Relaxed surfaces of KCaH3 (Pnma)

Miller indices refer to the conventional cell with roughly a = 6.3 Å, b = 8.9 Å, c = 6.3 Å. A slab's termination, or an adsorbate's site, needn't be the most stable one. Unless it was free, the lattice is the bulk crystal's, which may come from another functional.

A (010) slab (8 Ca, 24 H and 8 K atoms), relaxed in r2SCAN with the first 20 atoms held:
40
Lattice="6.2837 0 0 0 6.2827 0 0 0 31.3639" pbc="T T F"
H 4.882 4.543 12.222
H 1.74 4.881 12.222
Ca 0 0 12.479
Ca 3.142 3.141 12.479
H 4.544 1.401 12.736
H 1.402 1.74 12.736
K 3.046 0.02 14.7
K 6.188 3.121 14.7
H 3.216 3.487 14.7
H 0.074 5.937 14.7
H 4.544 1.401 16.664
H 1.402 1.74 16.664
Ca 0 0 16.921
Ca 3.142 3.141 16.921
H 4.882 4.543 17.178
H 1.74 4.881 17.178
H 6.21 0.346 19.142
H 3.068 2.796 19.142
K 0.096 3.161 19.142
K 3.238 6.263 19.142
H 1.589 1.571 7.952
H 4.731 1.57 7.952
Ca 0.019 0.026 8.112
Ca 3.161 3.115 8.112
H 1.591 4.714 8.285
H 4.733 4.71 8.285
K 0.048 3.148 10.198
K 3.19 6.276 10.198
H 6.259 0.311 10.265
H 3.117 2.83 10.265
H 4.91 4.51 21.172
H 1.768 4.914 21.172
Ca 6.278 0.019 21.376
Ca 3.136 3.122 21.376
H 4.479 1.34 21.555
H 1.337 1.801 21.555
K 6.204 3.201 23.477
K 3.062 6.223 23.477
H 3.208 3.356 23.638
H 0.066 6.068 23.638

A (101) slab (12 Ca, 36 H and 12 K atoms), relaxed in r2SCAN with the first 20 atoms held:
60
Lattice="8.8841 0 0 0 8.8858 0 0 0 27.046" pbc="T T F"
K 6.663 6.716 12.223
K 6.663 2.302 12.251
H 4.699 4.68 12.305
H 8.627 4.68 12.305
H 0.257 8.645 12.305
H 4.185 8.645 12.305
K 2.221 2.137 12.359
K 2.221 6.609 12.387
H 2.221 4.249 14.23
H 4.699 2.219 14.287
H 8.627 2.219 14.287
H 6.663 8.587 14.334
Ca 0 4.441 14.527
Ca 4.442 4.441 14.527
Ca 0 8.884 14.527
Ca 4.442 8.884 14.527
H 2.221 0.294 14.719
H 6.663 4.633 14.823
H 0.257 6.662 14.766
H 4.185 6.662 14.766
H 4.641 0.123 7.807
H 8.686 0.123 7.807
H 0.178 4.355 7.808
H 4.264 4.355 7.808
K 6.663 2.176 7.934
K 6.663 6.771 7.932
K 2.221 2.211 8.009
K 2.221 6.523 7.999
H 2.221 8.62 9.827
H 6.663 4.093 9.938
H 4.747 6.66 9.915
H 8.579 6.66 9.915
Ca 4.452 4.445 10.073
Ca 8.874 4.445 10.073
Ca 0.014 8.873 10.069
Ca 4.428 8.873 10.069
H 2.221 4.749 10.247
H 6.663 0.243 10.308
H 0.294 2.216 10.261
H 4.148 2.216 10.261
H 4.675 0.193 16.742
H 8.651 0.193 16.742
H 0.243 4.217 16.737
H 4.199 4.217 16.737
K 6.663 2.272 16.764
K 2.221 6.619 16.832
K 6.663 6.732 16.769
K 2.221 2.196 16.868
H 6.663 4.445 18.718
H 4.457 6.662 18.722
H 8.869 6.662 18.722
H 2.221 8.849 18.739
Ca 4.466 0.007 18.901
Ca 8.86 0.007 18.901
Ca 0.013 4.432 18.889
Ca 4.429 4.432 18.889
H 0.023 2.219 19.024
H 4.419 2.219 19.024
H 2.221 4.518 19.067
H 6.663 8.832 19.107

A (100) slab (8 Ca, 24 H and 8 K atoms), relaxed in r2SCAN:
40
Lattice="6.2827 0 0 0 8.8841 0 0 0 27.7893" pbc="T T F"
H 1.062 4.451 8.239
H 1.062 8.875 8.239
H 3.471 6.663 9.016
H 3.312 2.221 9.129
K 6.254 2.221 9.157
Ca 3.01 4.464 9.214
K 6.265 6.663 9.23
Ca 3.01 8.862 9.214
H 4.868 0.077 10.523
H 4.868 4.365 10.523
H 1.897 4.591 11.094
H 1.897 8.735 11.094
H 0.229 2.221 12.277
K 3.189 2.221 12.292
Ca 0.014 4.452 12.298
H 6.089 6.663 12.287
Ca 0.014 8.874 12.298
K 3.195 6.663 12.444
H 4.53 0.152 13.695
H 4.53 4.29 13.695
H 1.389 4.594 14.094
H 1.389 8.732 14.094
K 0.054 2.221 15.346
Ca 3.155 0.01 15.491
H 2.947 2.221 15.502
Ca 3.155 4.432 15.491
K 0.047 6.663 15.497
H 3.37 6.663 15.512
H 5.038 0.149 16.695
H 5.038 4.293 16.695
H 1.727 4.519 17.267
H 1.727 8.807 17.267
Ca 6.151 0.022 18.575
K 3.124 2.221 18.56
Ca 6.151 4.42 18.575
K 3.113 6.663 18.632
H 0.17 6.663 18.661
H 0.33 2.221 18.774
H 4.204 0.009 19.55
H 4.204 4.433 19.55
